Relaxed structures from a DFT study of CHCHCHC(CH)CHC adsorbed on Ru(0001) precovered with 3.9 O per nm²

They can include metastable forms and reference structures, such as a clean host or a free molecule. Learned potentials proposed many of the starting structures, and made any amorphous part.

A slab (C7H5O4Ru64), relaxed in rev-vdW-DF2 with the first 32 atoms held:
80
Lattice="10.8425 0 0 -5.4212 9.3898 0 0 0 25" pbc="T T F"
Ru 0 1.565 6
Ru 2.711 1.565 6
Ru 5.421 1.565 6
Ru 8.132 1.565 6
Ru -1.355 3.912 6
Ru 1.355 3.912 6
Ru 4.066 3.912 6
Ru 6.777 3.912 6
Ru -2.711 6.26 6
Ru 0 6.26 6
Ru 2.711 6.26 6
Ru 5.421 6.26 6
Ru -4.066 8.607 6
Ru -1.355 8.607 6
Ru 1.355 8.607 6
Ru 4.066 8.607 6
Ru 1.355 0.783 8.138
Ru 4.066 0.783 8.138
Ru 6.777 0.783 8.138
Ru 9.487 0.783 8.138
Ru 0 3.13 8.138
Ru 2.711 3.13 8.138
Ru 5.421 3.13 8.138
Ru 8.132 3.13 8.138
Ru -1.355 5.477 8.138
Ru 1.355 5.477 8.138
Ru 4.066 5.477 8.138
Ru 6.777 5.477 8.138
Ru -2.711 7.825 8.138
Ru 0 7.825 8.138
Ru 2.711 7.825 8.138
Ru 5.421 7.825 8.138
Ru 8.119 1.568 10.245
Ru -1.34 3.931 10.22
Ru 1.354 8.613 10.232
Ru 0.018 1.562 10.28
Ru 2.698 1.568 10.266
Ru 5.428 1.559 10.277
Ru 1.363 3.908 10.298
Ru 4.049 3.923 10.279
Ru 6.773 3.922 10.256
Ru -2.694 6.256 10.281
Ru -0.006 6.268 10.297
Ru 2.725 6.251 10.286
Ru 5.401 6.27 10.265
Ru -4.068 8.611 10.264
Ru -1.337 8.602 10.298
Ru 4.072 8.59 10.277
Ru 5.442 3.118 12.343
Ru 8.041 3.143 12.345
Ru 1.372 5.471 12.328
Ru 1.353 0.79 12.417
Ru 4.12 0.752 12.378
Ru 9.519 0.754 12.355
Ru -0.006 3.084 12.378
Ru 2.661 3.142 12.443
Ru -1.36 5.492 12.44
Ru 4.023 5.506 12.445
Ru 6.809 5.46 12.361
Ru -2.599 7.762 12.397
Ru 0 7.831 12.377
Ru 2.725 7.823 12.386
Ru 5.407 7.82 12.405
Ru 6.748 0.841 12.506
O 2.769 1.521 13.625
O 4.094 3.889 13.622
O 5.479 6.231 13.622
O -3.982 8.551 13.585
C -1.397 3.91 13.666
C 1.546 8.753 13.926
C 7.543 2.045 14.011
C 8.924 1.654 14.373
C 9.268 0.281 14.549
C -0.974 2.814 14.472
H 0.702 8.233 14.455
C 2.846 8.59 14.515
H 6.914 2.465 14.812
H 10.238 0.038 14.994
H -0.199 2.86 15.247
H 3.022 7.755 15.205

A slab (C7H5O4Ru64), relaxed in rev-vdW-DF2 with the first 32 atoms held:
80
Lattice="10.8425 0 0 -5.4212 9.3898 0 0 0 25" pbc="T T F"
Ru 0 1.565 6
Ru 2.711 1.565 6
Ru 5.421 1.565 6
Ru 8.132 1.565 6
Ru -1.355 3.912 6
Ru 1.355 3.912 6
Ru 4.066 3.912 6
Ru 6.777 3.912 6
Ru -2.711 6.26 6
Ru 0 6.26 6
Ru 2.711 6.26 6
Ru 5.421 6.26 6
Ru -4.066 8.607 6
Ru -1.355 8.607 6
Ru 1.355 8.607 6
Ru 4.066 8.607 6
Ru 1.355 0.783 8.138
Ru 4.066 0.783 8.138
Ru 6.777 0.783 8.138
Ru 9.487 0.783 8.138
Ru 0 3.13 8.138
Ru 2.711 3.13 8.138
Ru 5.421 3.13 8.138
Ru 8.132 3.13 8.138
Ru -1.355 5.477 8.138
Ru 1.355 5.477 8.138
Ru 4.066 5.477 8.138
Ru 6.777 5.477 8.138
Ru -2.711 7.825 8.138
Ru 0 7.825 8.138
Ru 2.711 7.825 8.138
Ru 5.421 7.825 8.138
Ru 8.124 1.561 10.249
Ru -1.346 3.937 10.229
Ru 6.769 3.92 10.242
Ru 0.025 1.551 10.28
Ru 2.706 1.559 10.256
Ru 5.428 1.554 10.26
Ru 1.36 3.923 10.301
Ru 4.047 3.921 10.296
Ru -2.689 6.23 10.306
Ru 2.717 6.246 10.298
Ru -0.003 6.271 10.254
Ru 5.418 6.268 10.256
Ru -4.075 8.613 10.257
Ru -1.325 8.611 10.304
Ru 1.344 8.621 10.251
Ru 4.085 8.587 10.276
Ru 5.435 3.109 12.291
Ru 9.542 0.747 12.355
Ru 1.351 0.768 12.415
Ru 4.17 0.751 12.387
Ru -0.018 3.065 12.368
Ru 8.04 3.131 12.356
Ru 2.707 3.204 12.396
Ru 1.456 5.428 12.408
Ru 3.996 5.431 12.398
Ru 6.804 5.423 12.362
Ru -2.662 7.796 12.375
Ru 5.427 7.831 12.405
Ru -0.015 7.867 12.418
Ru 2.742 7.851 12.381
Ru -1.389 5.467 12.497
Ru 6.759 0.819 12.55
O 2.805 1.612 13.566
O 0.106 6.243 13.605
O 5.414 6.16 13.579
O -3.975 8.549 13.645
C -1.441 3.855 13.656
C 7.612 2.01 14.029
C 1.655 8.785 14.008
C 9.003 1.638 14.394
C -0.933 2.824 14.485
C 2.972 8.593 14.529
C 9.389 0.281 14.552
H 0.843 8.298 14.58
H 6.994 2.438 14.835
H 10.372 0.054 14.974
H 3.158 7.75 15.206
H -0.167 2.925 15.261

A slab (C7H5O4Ru64), relaxed in rev-vdW-DF2 with the first 32 atoms held:
80
Lattice="10.8425 0 0 -5.4212 9.3898 0 0 0 25" pbc="T T F"
Ru 0 1.565 6
Ru 2.711 1.565 6
Ru 5.421 1.565 6
Ru 8.132 1.565 6
Ru -1.355 3.912 6
Ru 1.355 3.912 6
Ru 4.066 3.912 6
Ru 6.777 3.912 6
Ru -2.711 6.26 6
Ru 0 6.26 6
Ru 2.711 6.26 6
Ru 5.421 6.26 6
Ru -4.066 8.607 6
Ru -1.355 8.607 6
Ru 1.355 8.607 6
Ru 4.066 8.607 6
Ru 1.355 0.783 8.138
Ru 4.066 0.783 8.138
Ru 6.777 0.783 8.138
Ru 9.487 0.783 8.138
Ru 0 3.13 8.138
Ru 2.711 3.13 8.138
Ru 5.421 3.13 8.138
Ru 8.132 3.13 8.138
Ru -1.355 5.477 8.138
Ru 1.355 5.477 8.138
Ru 4.066 5.477 8.138
Ru 6.777 5.477 8.138
Ru -2.711 7.825 8.138
Ru 0 7.825 8.138
Ru 2.711 7.825 8.138
Ru 5.421 7.825 8.138
Ru 8.117 1.564 10.245
Ru -1.342 3.935 10.231
Ru 6.772 3.918 10.245
Ru 0.001 6.27 10.248
Ru 0.023 1.556 10.281
Ru 2.699 1.568 10.264
Ru 5.436 1.565 10.279
Ru 1.365 3.912 10.316
Ru 4.051 3.917 10.265
Ru -2.678 6.247 10.284
Ru 2.724 6.249 10.287
Ru 5.404 6.273 10.285
Ru -4.07 8.612 10.253
Ru -1.33 8.599 10.303
Ru 1.346 8.621 10.26
Ru 4.074 8.59 10.264
Ru 9.532 0.76 12.346
Ru 5.45 3.148 12.337
Ru 6.804 5.474 12.296
Ru 4.146 0.733 12.394
Ru 1.365 0.8 12.418
Ru -0.015 3.062 12.383
Ru 2.666 3.144 12.447
Ru 8.033 3.12 12.352
Ru 1.407 5.456 12.378
Ru 4.071 5.56 12.392
Ru -2.676 7.773 12.364
Ru 2.77 7.825 12.402
Ru 5.377 7.761 12.37
Ru -0.022 7.868 12.423
Ru 6.754 0.831 12.544
Ru -1.379 5.479 12.496
O 2.809 1.511 13.634
O 4.122 3.992 13.599
O 0.098 6.253 13.625
O -4.069 8.496 13.578
C -1.456 3.868 13.65
C 7.611 2.009 14.032
C 1.661 8.791 14.003
C 9.004 1.648 14.389
C 9.395 0.294 14.547
C -0.939 2.84 14.482
C 2.977 8.607 14.532
H 0.854 8.305 14.581
H 6.99 2.433 14.837
H 10.381 0.069 14.963
H 3.153 7.778 15.229
H -0.18 2.95 15.263

A slab (C7H5O4Ru64), relaxed in rev-vdW-DF2 with the first 32 atoms held:
80
Lattice="10.8425 0 0 -5.4212 9.3898 0 0 0 25" pbc="T T F"
Ru 0 1.565 6
Ru 2.711 1.565 6
Ru 5.421 1.565 6
Ru 8.132 1.565 6
Ru -1.355 3.912 6
Ru 1.355 3.912 6
Ru 4.066 3.912 6
Ru 6.777 3.912 6
Ru -2.711 6.26 6
Ru 0 6.26 6
Ru 2.711 6.26 6
Ru 5.421 6.26 6
Ru -4.066 8.607 6
Ru -1.355 8.607 6
Ru 1.355 8.607 6
Ru 4.066 8.607 6
Ru 1.355 0.783 8.138
Ru 4.066 0.783 8.138
Ru 6.777 0.783 8.138
Ru 9.487 0.783 8.138
Ru 0 3.13 8.138
Ru 2.711 3.13 8.138
Ru 5.421 3.13 8.138
Ru 8.132 3.13 8.138
Ru -1.355 5.477 8.138
Ru 1.355 5.477 8.138
Ru 4.066 5.477 8.138
Ru 6.777 5.477 8.138
Ru -2.711 7.825 8.138
Ru 0 7.825 8.138
Ru 2.711 7.825 8.138
Ru 5.421 7.825 8.138
Ru 1.36 3.911 10.242
Ru -1.339 8.599 10.237
Ru 4.071 8.612 10.248
Ru -0.017 1.561 10.29
Ru 2.728 1.557 10.288
Ru 5.407 1.566 10.275
Ru 8.154 1.579 10.257
Ru -1.362 3.9 10.303
Ru 4.058 3.896 10.282
Ru 6.787 3.907 10.252
Ru -2.74 6.274 10.299
Ru 0.033 6.257 10.252
Ru 2.683 6.261 10.288
Ru 5.452 6.272 10.271
Ru -4.073 8.586 10.28
Ru 1.376 8.593 10.256
Ru 1.339 0.771 12.312
Ru 6.757 0.769 12.346
Ru 4.044 5.465 12.327
Ru 4.066 0.809 12.357
Ru 9.509 0.818 12.442
Ru -0.035 3.082 12.372
Ru 2.755 3.082 12.382
Ru 5.311 3.07 12.367
Ru 8.176 3.11 12.439
Ru -1.384 5.49 12.351
Ru 2.663 7.794 12.36
Ru 5.412 7.819 12.432
Ru 0.056 7.886 12.415
Ru 1.388 5.48 12.482
Ru 6.771 5.483 12.507
Ru -2.78 7.839 12.501
O 1.372 3.772 13.619
O 6.685 3.784 13.581
C 0.044 6.308 13.648
O 3.99 8.596 13.616
O 8.072 1.518 13.658
C 5.449 6.365 13.871
C -1.239 8.547 13.855
H 4.533 5.836 14.304
H 4.13 0.135 14.418
C -1.103 6.149 14.473
C -1.896 7.382 14.476
C 6.675 6.283 14.594
C -3.314 7.483 14.619
H -3.749 8.42 14.984
H -1.259 5.352 15.206
H 6.839 5.472 15.317

A slab (C7H5O4Ru64), relaxed in rev-vdW-DF2 with the first 32 atoms held:
80
Lattice="10.8425 0 0 -5.4212 9.3898 0 0 0 25" pbc="T T F"
Ru 0 1.565 6
Ru 2.711 1.565 6
Ru 5.421 1.565 6
Ru 8.132 1.565 6
Ru -1.355 3.912 6
Ru 1.355 3.912 6
Ru 4.066 3.912 6
Ru 6.777 3.912 6
Ru -2.711 6.26 6
Ru 0 6.26 6
Ru 2.711 6.26 6
Ru 5.421 6.26 6
Ru -4.066 8.607 6
Ru -1.355 8.607 6
Ru 1.355 8.607 6
Ru 4.066 8.607 6
Ru 1.355 0.783 8.138
Ru 4.066 0.783 8.138
Ru 6.777 0.783 8.138
Ru 9.487 0.783 8.138
Ru 0 3.13 8.138
Ru 2.711 3.13 8.138
Ru 5.421 3.13 8.138
Ru 8.132 3.13 8.138
Ru -1.355 5.477 8.138
Ru 1.355 5.477 8.138
Ru 4.066 5.477 8.138
Ru 6.777 5.477 8.138
Ru -2.711 7.825 8.138
Ru 0 7.825 8.138
Ru 2.711 7.825 8.138
Ru 5.421 7.825 8.138
Ru 2.728 1.575 10.245
Ru 4.049 3.925 10.239
Ru 0.016 6.266 10.245
Ru 5.429 6.272 10.25
Ru -0.013 1.549 10.287
Ru 5.405 1.531 10.285
Ru 8.14 1.56 10.259
Ru -1.372 3.909 10.29
Ru 1.357 3.93 10.261
Ru 6.791 3.92 10.293
Ru -2.703 6.236 10.281
Ru 2.712 6.236 10.287
Ru -4.089 8.619 10.294
Ru -1.32 8.604 10.254
Ru 1.33 8.608 10.293
Ru 4.085 8.613 10.253
Ru 1.35 0.794 12.349
Ru 0.005 3.093 12.305
Ru 5.416 3.091 12.339
Ru -2.718 7.827 12.313
Ru 6.739 0.767 12.372
Ru 9.537 0.775 12.439
Ru 2.631 3.122 12.438
Ru 8.118 3.206 12.395
Ru -1.414 5.398 12.385
Ru 1.405 5.447 12.376
Ru 6.876 5.439 12.392
Ru 2.699 7.801 12.363
Ru 5.445 7.847 12.433
Ru 4.072 0.733 12.532
Ru 4.049 5.478 12.452
Ru 0.037 7.849 12.483
O 8.077 1.623 13.586
C 3.997 3.932 13.639
O 0.014 6.121 13.593
O 5.558 6.232 13.62
O 4.004 8.561 13.656
C 2.812 1.692 13.914
C -1.346 8.535 13.854
H -2.259 7.72 14.036
H 2.011 1.137 14.473
C 4.737 3.088 14.504
C 4.111 1.776 14.611
H 5.521 3.419 15.191
C -1 8.853 15.238
C 4.524 0.768 15.584
H -0.835 8.037 15.95
H 4.901 1.085 16.561

A slab (O4Ru64), relaxed in rev-vdW-DF2 with the first 32 atoms held:
68
Lattice="10.8425 0 0 -5.4212 9.3898 0 0 0 25" pbc="T T F"
Ru 0 1.565 6
Ru 2.711 1.565 6
Ru 5.421 1.565 6
Ru 8.132 1.565 6
Ru -1.355 3.912 6
Ru 1.355 3.912 6
Ru 4.066 3.912 6
Ru 6.777 3.912 6
Ru -2.711 6.26 6
Ru 0 6.26 6
Ru 2.711 6.26 6
Ru 5.421 6.26 6
Ru -4.066 8.607 6
Ru -1.355 8.607 6
Ru 1.355 8.607 6
Ru 4.066 8.607 6
Ru 1.355 0.783 8.138
Ru 4.066 0.783 8.138
Ru 6.777 0.783 8.138
Ru 9.487 0.783 8.138
Ru 0 3.13 8.138
Ru 2.711 3.13 8.138
Ru 5.421 3.13 8.138
Ru 8.132 3.13 8.138
Ru -1.355 5.477 8.138
Ru 1.355 5.477 8.138
Ru 4.066 5.477 8.138
Ru 6.777 5.477 8.138
Ru -2.711 7.825 8.138
Ru 0 7.825 8.138
Ru 2.711 7.825 8.138
Ru 5.421 7.825 8.138
Ru 0.003 6.258 10.235
Ru 0.017 1.546 10.276
Ru 2.702 1.561 10.251
Ru 5.429 1.553 10.272
Ru 8.133 1.564 10.271
Ru -1.364 3.923 10.273
Ru 1.371 3.924 10.291
Ru 4.054 3.919 10.292
Ru 6.791 3.912 10.272
Ru -2.703 6.241 10.306
Ru 2.709 6.241 10.291
Ru 5.421 6.269 10.251
Ru -4.084 8.618 10.259
Ru -1.336 8.611 10.307
Ru 1.342 8.61 10.272
Ru 4.091 8.603 10.276
Ru 6.769 0.756 12.332
Ru 9.475 0.789 12.325
Ru -0.027 3.081 12.308
Ru 5.466 3.104 12.305
Ru 8.151 3.149 12.332
Ru 2.74 7.872 12.308
Ru 1.305 0.791 12.443
Ru 4.17 0.76 12.392
Ru 2.714 3.221 12.392
Ru -1.433 5.439 12.389
Ru 1.43 5.434 12.401
Ru 3.989 5.429 12.393
Ru 6.848 5.399 12.392
Ru -2.689 7.812 12.375
Ru -0.006 7.91 12.389
Ru 5.389 7.864 12.443
O 0.005 6.257 13.526
O 2.798 1.635 13.556
O 5.404 6.149 13.556
O -3.997 8.567 13.644
